Relaxed surfaces of MgNa2Pb (P4/nmm)

Miller indices refer to the conventional cell with roughly a = 5.2 Å, c = 7.7 Å. A slab's termination, or an adsorbate's site, needn't be the most stable one. Unless it was free, the lattice is the bulk crystal's, which may come from another functional.

A (001) slab (8 Mg, 16 Na and 8 Pb atoms), relaxed in r2SCAN:
32
Lattice="5.1126 0 0 0 10.2252 0 0 0 30.4022" pbc="T T F"
Na 1.278 6.412 7.452
Na 3.834 3.239 7.931
Na 3.834 9.693 8.051
Pb 1.278 3.99 9.546
Na 3.834 6.414 9.535
Pb 1.278 8.781 9.581
Mg 1.278 1.27 10.864
Mg 3.834 3.722 11.249
Mg 3.834 9.04 11.307
Mg 1.278 6.385 11.445
Pb 3.834 1.282 13.01
Na 1.278 3.646 13.126
Pb 3.834 6.383 13.09
Na 1.278 9.124 13.175
Na 3.834 3.828 15.131
Na 1.278 6.388 15.166
Na 3.834 8.95 15.237
Na 1.278 1.285 15.271
Na 3.834 6.214 17.227
Na 3.834 1.467 17.276
Pb 1.278 8.954 17.312
Pb 1.278 3.83 17.392
Mg 3.834 8.953 18.957
Mg 1.278 6.298 19.095
Mg 1.278 1.39 19.153
Mg 3.834 3.843 19.538
Pb 3.834 6.557 20.821
Pb 3.834 1.123 20.856
Na 1.278 8.924 20.867
Na 1.278 5.645 22.351
Na 1.278 1.873 22.471
Na 3.834 8.926 22.95

A (001) slab (4 Mg, 8 Na and 4 Pb atoms), relaxed in r2SCAN with the first 7 atoms held:
16
Lattice="5.1126 0 0 0 5.1126 0 0 0 28.4025" pbc="T T F"
Na 1.278 1.278 11.202
Na 3.834 1.278 13.201
Na 1.278 3.834 13.201
Na 3.834 3.834 15.201
Pb 1.278 1.278 15.338
Mg 3.834 1.278 17.097
Mg 1.278 3.834 17.097
Na 3.834 3.834 6.862
Pb 1.278 1.278 7.583
Mg 3.834 1.278 9.27
Mg 1.278 3.834 9.27
Pb 3.834 3.834 11.149
Pb 3.834 3.834 18.902
Na 1.278 1.278 18.973
Na 3.834 1.278 21.083
Na 1.278 3.834 21.083

A (101) slab (6 Mg, 12 Na and 6 Pb atoms), relaxed in r2SCAN with the first 10 atoms held:
24
Lattice="5.1126 0 0 0 9.3188 0 0 0 27.5864" pbc="T T F"
Na 3.834 5.995 11.627
Na 1.278 1.423 11.684
Mg 3.834 3.008 12.725
Na 1.278 7.667 12.725
Pb 1.278 4.478 13.69
Pb 3.834 0.134 13.897
Mg 1.278 1.605 14.862
Na 3.834 6.265 14.862
Na 3.834 3.19 15.902
Na 1.278 7.936 15.959
Na 1.278 4.373 7.447
Na 1.278 0.978 8.306
Mg 3.834 5.952 8.704
Pb 3.834 2.981 9.437
Pb 1.278 7.223 9.427
Na 3.834 9.084 10.243
Mg 1.278 4.387 10.571
Mg 3.834 0.226 17.015
Na 1.278 4.848 17.343
Pb 1.278 1.631 18.15
Pb 3.834 6.709 18.159
Mg 1.278 7.98 18.882
Na 3.834 3.635 19.28
Na 3.834 0.24 20.139

A (100) slab (6 Mg, 12 Na and 6 Pb atoms), relaxed in r2SCAN:
24
Lattice="5.1126 0 0 0 7.7911 0 0 0 27.6015" pbc="T T F"
Na 3.834 4.401 6.767
Na 1.278 1.747 7.21
Pb 1.278 6.158 7.429
Mg 3.834 7.591 7.725
Na 1.278 3.843 9.752
Pb 3.834 1.848 9.899
Mg 1.278 7.765 9.99
Na 3.834 5.655 10.069
Na 1.278 1.925 12.47
Mg 3.834 7.765 12.516
Na 3.834 3.864 12.558
Pb 1.278 6.008 12.557
Pb 3.834 1.783 15.044
Na 1.278 3.927 15.043
Mg 1.278 0.026 15.086
Na 3.834 5.866 15.131
Na 1.278 2.136 17.532
Mg 3.834 0.026 17.611
Pb 1.278 5.943 17.702
Na 3.834 3.948 17.85
Mg 1.278 0.2 19.876
Pb 3.834 1.633 20.172
Na 3.834 6.044 20.391
Na 1.278 3.39 20.834

A (201) slab (10 Mg, 20 Na and 10 Pb atoms), relaxed in r2SCAN with the first 14 atoms held:
40
Lattice="5.1126 0 0 0 16.3995 0 0 0 26.9645" pbc="T T F"
Pb 1.278 7.082 11.602
Na 3.834 15.412 11.644
Na 1.278 0.912 12.268
Na 3.834 9.112 12.268
Pb 3.834 2.942 12.934
Na 1.278 11.012 12.891
Mg 1.278 4.614 13.482
Mg 3.834 12.813 13.482
Pb 1.278 14.485 14.031
Na 3.834 6.415 14.073
Na 3.834 0.115 14.697
Na 1.278 8.315 14.697
Na 1.278 2.015 15.32
Pb 3.834 10.345 15.363
Na 1.278 3.978 6.363
Na 1.278 12.727 7.956
Pb 3.834 4.669 8.076
Na 3.834 1.344 8.156
Mg 3.834 14.486 8.849
Mg 1.278 5.859 8.961
Na 3.834 7.874 8.983
Pb 1.278 15.939 9.1
Na 1.278 9.928 9.906
Na 1.278 2.908 9.975
Pb 3.834 11.844 10.335
Mg 1.278 13.588 11.048
Mg 3.834 5.249 11.053
Mg 3.834 3.839 15.916
Mg 1.278 12.178 15.911
Pb 1.278 5.583 16.63
Na 3.834 14.519 16.989
Na 3.834 7.499 17.059
Pb 3.834 1.488 17.865
Na 1.278 9.553 17.981
Mg 3.834 11.568 18.003
Mg 1.278 2.941 18.116
Na 1.278 16.083 18.808
Pb 1.278 12.758 18.889
Na 3.834 4.7 19.009
Na 3.834 13.449 20.602
